Relaxed structures: Pnma CuSbS2(001) on Fm-3m BaO(100)

2 cells of CuSbS2(001) on 3 of BaO(100), with [010] along [011]; the film is strained by +3.5% and −3.2% in the plane and −0.8% along its normal. The learned potential PET-MAD placed the film on the substrate, for up to three pairs of terminations. DFT then relaxed up to 6 Å on each side of the interface, with the rest of the substrate held and the rest of the film rigid, and the same atoms of each slab alone.

The interface (21 Ba, 16 Cu, 21 O, 32 S and 16 Sb atoms), relaxed in r2SCAN+rVV10:
106
Lattice="3.9007 0 0 0 11.702 0 0 0 60.48" pbc="T T F"
Ba 3.9 3.9 7.333
Ba 3.9 7.8 7.333
Ba 3.9 11.701 7.333
O 1.946 1.942 7.471
O 1.946 5.843 7.471
O 1.946 9.743 7.471
O 3.893 0.004 10.005
O 3.893 3.905 10.005
O 3.893 7.806 10.005
Ba 1.953 1.954 10.063
Ba 1.953 5.855 10.063
Ba 1.953 9.755 10.063
Ba 0 0 12.843
O 1.95 1.95 12.843
Ba 0 3.901 12.843
O 1.95 5.851 12.843
Ba 0 7.801 12.843
O 1.95 9.752 12.843
O 0 0 15.601
Ba 1.95 1.95 15.601
O 0 3.901 15.601
Ba 1.95 5.851 15.601
O 0 7.801 15.601
Ba 1.95 9.752 15.601
Ba 0 0 18.359
O 1.95 1.95 18.359
Ba 0 3.901 18.359
O 1.95 5.851 18.359
Ba 0 7.801 18.359
O 1.95 9.752 18.359
Ba 1.951 1.941 21.1
Ba 1.951 9.777 21.082
O 0.001 11.692 21.145
Ba 1.952 5.836 21.213
O 0.002 3.957 21.258
O 0.002 7.743 21.251
O 1.954 1.872 23.599
O 1.955 9.75 23.604
Ba 0.003 7.954 23.884
Ba 3.9 11.691 23.893
Ba 0.003 3.775 23.961
O 1.955 5.753 24.045
Cu 1.952 5.914 25.96
S 1.957 2.362 26.542
S 1.956 8.13 26.638
Cu 1.957 0.275 27.33
S 0.007 5.325 27.319
S 0.006 10.977 27.393
Sb 0.007 3.049 28.117
Sb 0.005 8.651 28.197
Sb 1.955 0.317 30.038
Sb 1.954 6.143 29.993
S 1.959 3.789 30.538
S 1.959 9.651 30.524
Cu 0.01 3.133 31.529
Cu 0.01 8.984 31.529
S 0.004 0.87 31.624
S 0.004 6.721 31.624
S 0.007 3.793 33.727
S 0.007 9.644 33.727
Cu 0.01 0.208 33.818
Cu 0.01 6.059 33.818
S 1.958 0.878 34.856
S 1.958 6.729 34.856
Sb 1.96 3.274 35.345
Sb 1.96 9.125 35.345
Sb 0.014 5.8 37.162
Sb 0.014 11.651 37.162
S 0.004 2.345 37.647
S 0.004 8.196 37.647
Cu 1.954 3.02 38.683
Cu 1.954 8.87 38.683
S 1.961 5.283 38.777
S 1.961 11.134 38.777
S 1.958 2.357 40.875
S 1.958 8.208 40.875
Cu 1.956 0.091 40.973
Cu 1.956 5.942 40.973
S 0.007 5.272 42.008
S 0.007 11.123 42.008
Sb 0.004 2.875 42.491
Sb 0.004 8.726 42.491
Sb 1.952 0.352 44.302
Sb 1.952 6.203 44.302
S 1.961 3.808 44.79
S 1.961 9.659 44.79
Cu 0.01 3.133 45.825
Cu 0.01 8.984 45.825
S 0.004 0.87 45.92
S 0.004 6.721 45.92
S 0.007 3.793 48.023
S 0.007 9.644 48.023
Cu 0.01 0.208 48.113
Cu 0.01 6.059 48.113
S 1.958 0.846 49.128
S 1.958 6.697 49.128
Sb 1.956 3.223 49.593
Sb 1.956 9.074 49.593
Sb 0.01 5.75 51.586
Sb 0.01 11.601 51.586
S 0.007 2.265 52.123
S 0.007 8.116 52.123
Cu 1.959 3.186 52.511
Cu 1.959 9.037 52.511
S 1.958 5.294 53.192
S 1.958 11.145 53.192

The strained slab of Pnma CuSbS2(001) alone (16 Cu, 32 S and 16 Sb atoms), relaxed in r2SCAN+rVV10:
64
Lattice="3.9007 0 0 0 11.702 0 0 0 40.32" pbc="T T F"
S 1.957 2.445 6.772
S 1.957 8.295 6.77
Cu 1.956 0.33 7.453
Cu 1.956 6.18 7.45
S 0.006 5.272 7.864
S 0.006 11.121 7.859
Sb 0.007 2.899 8.381
Sb 0.007 8.749 8.379
Sb 1.953 0.326 10.375
Sb 1.953 6.178 10.376
S 1.957 3.798 10.821
S 1.957 9.649 10.82
Cu 0.008 3.166 11.867
Cu 0.008 9.017 11.867
S 0.003 0.902 11.963
S 0.003 6.753 11.963
S 0.005 3.825 14.066
S 0.005 9.676 14.066
Cu 0.008 0.24 14.156
Cu 0.008 6.091 14.156
S 1.956 0.91 15.195
S 1.956 6.761 15.195
Sb 1.958 3.306 15.684
Sb 1.958 9.157 15.684
Sb 0.012 5.832 17.5
Sb 0.012 11.683 17.5
S 0.003 2.377 17.985
S 0.003 8.228 17.985
Cu 1.953 3.052 19.022
Cu 1.953 8.903 19.022
S 1.959 5.315 19.116
S 1.959 11.166 19.116
S 1.956 2.389 21.214
S 1.956 8.24 21.214
Cu 1.954 0.123 21.311
Cu 1.954 5.974 21.311
S 0.005 5.304 22.346
S 0.005 11.156 22.346
Sb 0.002 2.907 22.83
Sb 0.002 8.758 22.83
Sb 1.95 0.385 24.64
Sb 1.95 6.236 24.64
S 1.959 3.84 25.128
S 1.959 9.691 25.128
Cu 0.008 3.166 26.163
Cu 0.008 9.017 26.163
S 0.003 0.902 26.258
S 0.003 6.753 26.258
S 0.005 3.825 28.361
S 0.005 9.676 28.361
Cu 0.008 0.24 28.451
Cu 0.008 6.091 28.451
S 1.957 0.878 29.466
S 1.957 6.729 29.466
Sb 1.954 3.255 29.932
Sb 1.954 9.106 29.932
Sb 0.008 5.782 31.925
Sb 0.008 11.633 31.925
S 0.005 2.297 32.461
S 0.005 8.148 32.461
Cu 1.957 3.218 32.849
Cu 1.957 9.069 32.849
S 1.956 5.326 33.531
S 1.956 11.177 33.531

The interface (21 Ba, 16 Cu, 21 O, 32 S and 16 Sb atoms), relaxed in r2SCAN+rVV10:
106
Lattice="3.9007 0 0 0 11.702 0 0 0 60.48" pbc="T T F"
Ba 3.9 3.9 7.339
Ba 3.9 7.8 7.339
Ba 3.9 11.701 7.339
O 1.946 1.942 7.477
O 1.946 5.843 7.477
O 1.946 9.743 7.477
O 3.893 0.004 10.011
O 3.893 3.905 10.011
O 3.893 7.806 10.011
Ba 1.953 1.954 10.069
Ba 1.953 5.855 10.069
Ba 1.953 9.755 10.069
Ba 0 0 12.849
O 1.95 1.95 12.849
Ba 0 3.901 12.849
O 1.95 5.851 12.849
Ba 0 7.801 12.849
O 1.95 9.752 12.849
O 0 0 15.607
Ba 1.95 1.95 15.607
O 0 3.901 15.607
Ba 1.95 5.851 15.607
O 0 7.801 15.607
Ba 1.95 9.752 15.607
Ba 0 0 18.365
O 1.95 1.95 18.365
Ba 0 3.901 18.365
O 1.95 5.851 18.365
Ba 0 7.801 18.365
O 1.95 9.752 18.365
Ba 1.911 5.777 21.046
O 3.89 7.809 21.102
Ba 1.928 9.82 21.062
O 3.893 3.839 21.247
O 0.003 0.051 21.307
Ba 1.986 1.951 21.374
O 1.955 5.928 23.562
O 1.986 9.725 23.599
Ba 3.847 7.785 23.661
Ba 3.795 4.266 24.15
Ba 3.872 11.324 24.167
O 2.524 1.988 24.389
Sb 1.708 1.827 26.314
S 1.659 4.239 26.839
Sb 1.605 7.83 26.794
S 1.479 10.169 27.128
Cu 3.606 4.775 27.949
S 3.383 1.404 28.095
Cu 3.434 10.88 28.11
S 3.54 7.033 28.253
S 3.427 4.247 30.224
S 3.401 10.1 30.245
Cu 3.382 1.982 30.31
Cu 3.399 7.837 30.354
S 1.45 1.317 31.377
S 1.45 7.168 31.377
Sb 1.446 4.771 31.861
Sb 1.446 10.622 31.861
Sb 3.394 2.248 33.671
Sb 3.394 8.099 33.671
S 3.403 5.703 34.159
S 3.403 11.554 34.159
Cu 1.452 5.029 35.194
Cu 1.452 10.88 35.194
S 1.447 2.765 35.289
S 1.447 8.616 35.289
S 1.449 5.689 37.392
S 1.449 11.54 37.392
Cu 1.452 2.104 37.483
Cu 1.452 7.955 37.483
S 3.401 2.774 38.521
S 3.401 8.625 38.521
Sb 3.402 5.17 39.01
Sb 3.402 11.021 39.01
Sb 1.456 1.845 40.827
Sb 1.456 7.696 40.827
S 1.447 4.24 41.312
S 1.447 10.091 41.312
Cu 3.397 4.915 42.348
Cu 3.397 10.766 42.348
S 3.403 1.327 42.442
S 3.403 7.179 42.442
S 3.4 4.253 44.54
S 3.4 10.104 44.54
Cu 3.398 1.986 44.638
Cu 3.398 7.837 44.638
S 1.45 1.317 45.673
S 1.45 7.168 45.673
Sb 1.446 4.771 46.156
Sb 1.446 10.622 46.156
Sb 3.394 2.248 47.967
Sb 3.394 8.099 47.967
S 3.403 5.703 48.455
S 3.403 11.554 48.455
Cu 1.452 5.033 49.459
Cu 1.452 10.884 49.459
S 1.445 2.765 49.566
S 1.445 8.616 49.566
S 1.448 5.723 51.639
S 1.448 11.574 51.639
Cu 1.467 2.125 51.761
Cu 1.467 7.976 51.761
S 3.412 2.744 52.773
S 3.412 8.595 52.773
Sb 3.4 5.067 53.178
Sb 3.4 10.918 53.178

The strained slab of Pnma CuSbS2(001) alone (16 Cu, 32 S and 16 Sb atoms), relaxed in r2SCAN+rVV10:
64
Lattice="3.9007 0 0 0 11.702 0 0 0 40.32" pbc="T T F"
Sb 1.445 1.937 6.866
Sb 1.445 7.788 6.866
S 1.444 4.253 7.302
S 1.444 10.104 7.302
Cu 3.395 4.866 8.297
Cu 3.395 10.717 8.297
S 3.396 1.262 8.397
S 3.396 7.113 8.397
S 3.391 4.233 10.488
S 3.391 10.084 10.488
Cu 3.393 1.964 10.569
Cu 3.393 7.815 10.569
S 1.442 1.297 11.618
S 1.442 7.148 11.618
Sb 1.438 4.751 12.102
Sb 1.438 10.602 12.102
Sb 3.386 2.228 13.912
Sb 3.386 8.079 13.912
S 3.396 5.683 14.4
S 3.396 11.534 14.4
Cu 1.445 5.009 15.435
Cu 1.445 10.86 15.435
S 1.44 2.745 15.53
S 1.44 8.596 15.53
S 1.442 5.668 17.633
S 1.442 11.519 17.633
Cu 1.444 2.084 17.724
Cu 1.444 7.935 17.724
S 3.393 2.754 18.762
S 3.393 8.605 18.762
Sb 3.395 5.15 19.252
Sb 3.395 11.001 19.252
Sb 1.448 1.825 21.068
Sb 1.448 7.676 21.068
S 1.439 4.22 21.553
S 1.439 10.071 21.553
Cu 3.389 4.895 22.59
Cu 3.389 10.746 22.59
S 3.395 1.307 22.683
S 3.395 7.158 22.683
S 3.393 4.232 24.782
S 3.393 10.084 24.782
Cu 3.391 1.966 24.879
Cu 3.391 7.817 24.879
S 1.442 1.297 25.914
S 1.442 7.148 25.914
Sb 1.438 4.751 26.398
Sb 1.438 10.602 26.398
Sb 3.386 2.228 28.208
Sb 3.386 8.079 28.208
S 3.396 5.683 28.696
S 3.396 11.534 28.696
Cu 1.444 5.013 29.7
Cu 1.444 10.864 29.7
S 1.437 2.745 29.807
S 1.437 8.596 29.807
S 1.441 5.703 31.88
S 1.441 11.554 31.88
Cu 1.459 2.105 32.002
Cu 1.459 7.956 32.002
S 3.405 2.724 33.014
S 3.405 8.575 33.014
Sb 3.393 5.047 33.419
Sb 3.393 10.898 33.419
